Relaxed crystal structures

C6H5O3N (P21), relaxed in r2SCAN+rVV10:
{"group": "P2_1", "cell": {"a": 3.641, "b": 6.818, "c": 11.091, "beta": 96.51}, "sites": [["C", "2a", -0.0051, 0, 0.149], ["C", "2a", 0.1834, 0.3346, 0.7902], ["C", "2a", 0.2548, 0.3454, 0.6688], ["C", "2a", 0.4157, 0.0113, 0.8063], ["C", "2a", 0.4137, 0.1827, 0.6175], ["C", "2a", 0.4925, 0.0166, 0.6865], ["H", "2a", 0.0508, 0.5947, 0.6655], ["H", "2a", 0.1921, 0.1532, 0.9405], ["H", "2a", 0.3831, 0.3892, 0.3501], ["H", "2a", 0.4705, 0.8864, 0.8652], ["H", "2a", 0.4737, 0.1877, 0.5241], ["O", "2a", 0.0454, 0.9789, 0.0407], ["O", "2a", 0.0841, 0.1463, 0.2169], ["O", "2a", 0.1675, 0.5059, 0.6041], ["N", "2a", 0.2668, 0.1687, 0.8528]]}

Na3Li(C2O4)2 (P1), relaxed in r2SCAN+rVV10:
{"group": "P1", "cell": {"a": 3.363, "b": 5.16, "c": 10.052, "alpha": 92.06, "beta": 91.84, "gamma": 87.27}, "sites": [["Li", "1a", 0.25, 0.065, 0.36], ["Na", "1a", 0.7938, 0.9673, 0.6394], ["Na", "1a", 0.7745, 0.6252, 0.1512], ["Na", "1a", 0.4078, 0.4874, 0.8558], ["C", "1a", 0.2034, 0.1056, 0.0701], ["C", "1a", 0.9864, 1.0086, 0.9377], ["C", "1a", 0.975, 0.5627, 0.4241], ["C", "1a", 0.2123, 0.4739, 0.5524], ["O", "1a", 0.2367, 0.9512, 0.1644], ["O", "1a", 0.9514, 0.1645, 0.8444], ["O", "1a", 0.9136, 0.3875, 0.3379], ["O", "1a", 0.2878, 0.6403, 0.6426], ["O", "1a", 0.3289, 0.3298, 0.0702], ["O", "1a", 0.8621, 0.7826, 0.9337], ["O", "1a", 0.8617, 0.7986, 0.416], ["O", "1a", 0.3108, 0.2363, 0.5536]]}

Na2C2O4 (P21/c), relaxed in r2SCAN+rVV10:
{"group": "P2_1/n", "cell": {"a": 3.368, "b": 10.434, "c": 5.164, "beta": 86.27}, "sites": [["Na", "4e", 0.6801, 0.143, 0.5551], ["C", "4e", 0.1026, 0.0638, 0.0415], ["O", "4e", 0.1298, 0.1529, 0.8778], ["O", "4e", 0.2255, 0.0674, 0.2658]]}

Na2C2O4 (P-1), relaxed in r2SCAN+rVV10:
{"group": "P-1", "cell": {"a": 3.377, "b": 5.206, "c": 5.829, "alpha": 66.09, "beta": 92.82, "gamma": 87.39}, "sites": [["Na", "2i", 0.715, 0.4236, 0.2747], ["C", "2i", 0.1197, 0.9824, 0.1256], ["O", "2i", 0.1786, 0.7375, 0.2936], ["O", "2i", 0.2352, 0.2026, 0.1382]]}

NaLiC2O4 (P-1), relaxed in r2SCAN+rVV10:
{"group": "P-1", "cell": {"a": 3.286, "b": 5.047, "c": 9.976, "alpha": 92.69, "beta": 93.58, "gamma": 83.62}, "sites": [["Li", "2i", 0.1961, 0.0261, 0.3659], ["Na", "2i", 0.6837, 0.5731, 0.1485], ["C", "2i", 0.8755, 0.5443, 0.4346], ["C", "2i", 0.1061, 0.0519, 0.0676], ["O", "2i", 0.8226, 0.3664, 0.3462], ["O", "2i", 0.7462, 0.7894, 0.4286], ["O", "2i", 0.1232, 0.9061, 0.1672], ["O", "2i", 0.2456, 0.2726, 0.066]]}

Na3Li(C2O4)2 (P-1), relaxed in r2SCAN+rVV10:
{"group": "P-1", "cell": {"a": 3.353, "b": 5.161, "c": 20.148, "alpha": 92.03, "beta": 92.09, "gamma": 87.15}, "sites": [["Li", "2i", 0.1724, 0.0477, 0.435], ["Na", "2i", 0.7041, 0.9497, 0.0748], ["Na", "2i", 0.3104, 0.464, 0.182], ["Na", "2i", 0.6813, 0.6014, 0.3296], ["C", "2i", 0.1173, 0.4554, 0.0325], ["C", "2i", 0.8906, 0.9849, 0.2248], ["C", "2i", 0.1088, 0.0822, 0.2909], ["C", "2i", 0.8809, 0.5447, 0.4683], ["O", "2i", 0.1985, 0.6271, 0.0761], ["O", "2i", 0.2082, 0.2185, 0.0361], ["O", "2i", 0.8529, 0.1414, 0.1784], ["O", "2i", 0.7679, 0.7586, 0.2228], ["O", "2i", 0.2357, 0.3058, 0.2907], ["O", "2i", 0.1417, 0.9291, 0.3384], ["O", "2i", 0.8208, 0.3742, 0.4241], ["O", "2i", 0.7664, 0.7823, 0.4666]]}

Na3Li(C2O4)2 (P-1), relaxed in r2SCAN+rVV10:
{"group": "P-1", "cell": {"a": 3.329, "b": 5.086, "c": 20.441, "alpha": 91.49, "beta": 91.63, "gamma": 84.59}, "sites": [["Li", "2i", 0.2036, 0.0353, 0.4356], ["Na", "2i", 0.8377, 0.9518, 0.0743], ["Na", "2i", 0.3511, 0.4611, 0.1837], ["Na", "2i", 0.7086, 0.5915, 0.3297], ["C", "2i", 0.4061, 0.4606, 0.0327], ["C", "2i", 0.9323, 0.9788, 0.2261], ["C", "2i", 0.1385, 0.0736, 0.2916], ["C", "2i", 0.8821, 0.5462, 0.4684], ["O", "2i", 0.4023, 0.6251, 0.0796], ["O", "2i", 0.2721, 0.2381, 0.0335], ["O", "2i", 0.9147, 0.133, 0.1789], ["O", "2i", 0.7996, 0.7556, 0.2252], ["O", "2i", 0.2751, 0.2943, 0.2908], ["O", "2i", 0.1544, 0.9213, 0.3394], ["O", "2i", 0.8377, 0.3735, 0.425], ["O", "2i", 0.754, 0.7885, 0.4661]]}

Na5Li(C2O4)3 (P-1), relaxed in r2SCAN+rVV10:
{"group": "P-1", "cell": {"a": 3.344, "b": 5.109, "c": 30.869, "alpha": 91.05, "beta": 91.02, "gamma": 85.09}, "sites": [["Li", "2i", 0.2009, 0.0402, 0.4577], ["Na", "2i", 0.6833, 0.5601, 0.0488], ["Na", "2i", 0.193, 0.0677, 0.1215], ["Na", "2i", 0.855, 0.9677, 0.2192], ["Na", "2i", 0.3615, 0.4741, 0.2915], ["Na", "2i", 0.7127, 0.6004, 0.3878], ["C", "2i", 0.1035, 0.0443, 0.0216], ["C", "2i", 0.6211, 0.5575, 0.1487], ["C", "2i", 0.4268, 0.478, 0.1919], ["C", "2i", 0.9405, 0.991, 0.3194], ["C", "2i", 0.145, 0.0835, 0.3627], ["C", "2i", 0.8831, 0.547, 0.4792], ["O", "2i", 0.2343, 0.2675, 0.0223], ["O", "2i", 0.1243, 0.8861, 0.0524], ["O", "2i", 0.6329, 0.3929, 0.1179], ["O", "2i", 0.7518, 0.7805, 0.1479], ["O", "2i", 0.2962, 0.2549, 0.1927], ["O", "2i", 0.4151, 0.6426, 0.2227], ["O", "2i", 0.9212, 0.1476, 0.2884], ["O", "2i", 0.8112, 0.7673, 0.3186], ["O", "2i", 0.2789, 0.3047, 0.3623], ["O", "2i", 0.1618, 0.9291, 0.3941], ["O", "2i", 0.8362, 0.3765, 0.4505], ["O", "2i", 0.7587, 0.7882, 0.4779]]}

Na5Li(C2O4)3 (P1), relaxed in r2SCAN+rVV10:
{"group": "P1", "cell": {"a": 3.353, "b": 5.137, "c": 30.939, "alpha": 89.95, "beta": 91.06, "gamma": 86.31}, "sites": [["Li", "1a", 0.16, 0.0517, 0.4514], ["Li", "1a", 0.8939, 0.5666, 0.381], ["Na", "1a", 0.6568, 0.9435, 0.5427], ["Na", "1a", 0.2609, 0.4466, 0.6129], ["Na", "1a", 0.6913, 0.5506, 0.0482], ["Na", "1a", 0.317, 0.4414, 0.9512], ["Na", "1a", 0.2035, 0.0491, 0.1204], ["Na", "1a", 0.8037, 0.9413, 0.879], ["Na", "1a", 0.8637, 0.9372, 0.2172], ["Na", "1a", 0.1446, 0.0529, 0.782], ["Na", "1a", 0.3706, 0.4388, 0.2902], ["Na", "1a", 0.6327, 0.5548, 0.7098], ["C", "1a", 0.11, 0.0381, 0.0211], ["C", "1a", 0.8981, 0.9542, 0.9781], ["C", "1a", 0.6321, 0.5355, 0.1474], ["C", "1a", 0.3757, 0.4545, 0.8519], ["C", "1a", 0.4358, 0.4502, 0.1905], ["C", "1a", 0.5729, 0.5394, 0.8089], ["C", "1a", 0.9429, 0.9541, 0.3179], ["C", "1a", 0.0516, 0.0422, 0.6828], ["C", "1a", 0.1413, 0.0544, 0.3604], ["C", "1a", 0.8389, 0.96, 0.6397], ["C", "1a", 0.8753, 0.5698, 0.4709], ["C", "1a", 0.0857, 0.4575, 0.5132], ["O", "1a", 0.2352, 0.2631, 0.0221], ["O", "1a", 0.7729, 0.7292, 0.977], ["O", "1a", 0.14, 0.8746, 0.0514], ["O", "1a", 0.8683, 0.1176, 0.9478], ["O", "1a", 0.651, 0.3731, 0.1171], ["O", "1a", 0.3561, 0.6172, 0.8822], ["O", "1a", 0.7567, 0.7606, 0.1463], ["O", "1a", 0.2507, 0.2295, 0.8529], ["O", "1a", 0.3091, 0.2257, 0.1913], ["O", "1a", 0.6976, 0.7645, 0.8078], ["O", "1a", 0.4182, 0.6122, 0.2209], ["O", "1a", 0.5924, 0.3767, 0.7786], ["O", "1a", 0.9163, 0.1051, 0.2859], ["O", "1a", 0.0813, 0.8782, 0.7129], ["O", "1a", 0.822, 0.727, 0.3191], ["O", "1a", 0.177, 0.2671, 0.6839], ["O", "1a", 0.2765, 0.2766, 0.3594], ["O", "1a", 0.7093, 0.7361, 0.6385], ["O", "1a", 0.1483, 0.9018, 0.392], ["O", "1a", 0.8112, 0.1241, 0.6095], ["O", "1a", 0.8743, 0.4158, 0.4395], ["O", "1a", 0.1479, 0.6106, 0.5439], ["O", "1a", 0.7287, 0.8013, 0.4717], ["O", "1a", 0.1815, 0.2173, 0.5129]]}
